Relaxed surfaces of Y3HfAs4 (Cmmm)

Miller indices refer to the conventional cell with roughly a = 8.1 Å, b = 11.5 Å, c = 4.0 Å. A slab's termination, or an adsorbate's site, needn't be the most stable one. Unless it was free, the lattice is the bulk crystal's, which may come from another functional.

A (010) slab (12 As, 3 Hf and 9 Y atoms), relaxed in r2SCAN with the first 8 atoms held:
24
Lattice="4.0271 0 0 0 8.0789 0 0 0 29.6129" pbc="T T F"
As 0 4.039 13.343
Y 2.014 2.02 13.423
Y 2.014 6.059 13.423
As 0 0 13.503
Hf 0 0 16.27
As 2.014 1.914 16.27
Y 0 4.039 16.27
As 2.014 6.165 16.27
As 0 0 7.611
Y 2.014 2.013 7.804
As 0 4.039 7.766
Y 2.014 6.066 7.804
Y 0 0 10.597
As 2.014 2.127 10.577
Hf 0 4.039 10.588
As 2.014 5.952 10.577
As 0 0 19.049
Y 2.014 2 19.111
As 0 4.039 19.136
Y 2.014 6.079 19.111
Hf 0 4.039 21.704
Y 0 0 21.857
As 2.014 2.16 22.088
As 2.014 5.919 22.088

A (201) slab (16 As, 4 Hf and 12 Y atoms), relaxed in r2SCAN:
32
Lattice="8.059 0 0 0.0152 8.0589 0 0 0 24.0056" pbc="T T F"
As 7.983 4.095 7.594
As 4.11 7.976 7.594
As 7.993 7.978 7.605
As 4.094 4.086 7.746
Y 6.041 2.006 7.802
Y 2.017 6.037 7.802
Y 2.015 2.011 7.853
Hf 6.045 6.034 8.002
Y 0.009 0.009 10.566
Y 4.023 0.005 10.56
As 5.991 2.07 10.588
Y 0.013 4.023 10.56
Hf 4.021 4.013 10.587
As 2.081 5.987 10.588
As 6.002 5.991 10.579
As 2.069 2.065 10.658
As 3.993 3.986 13.347
As 0.06 0.059 13.427
As 3.981 0.064 13.417
Hf 2.041 2.037 13.419
Y 6.049 2.027 13.446
As 0.071 3.98 13.417
Y 2.039 6.045 13.446
Y 6.053 6.042 13.44
Hf 0.016 0.016 16.003
Y 4.045 0.014 16.204
Y 0.021 4.044 16.204
Y 4.047 4.039 16.153
As 1.968 1.964 16.259
As 6.137 1.955 16.412
As 1.967 6.134 16.412
As 6.143 6.132 16.401
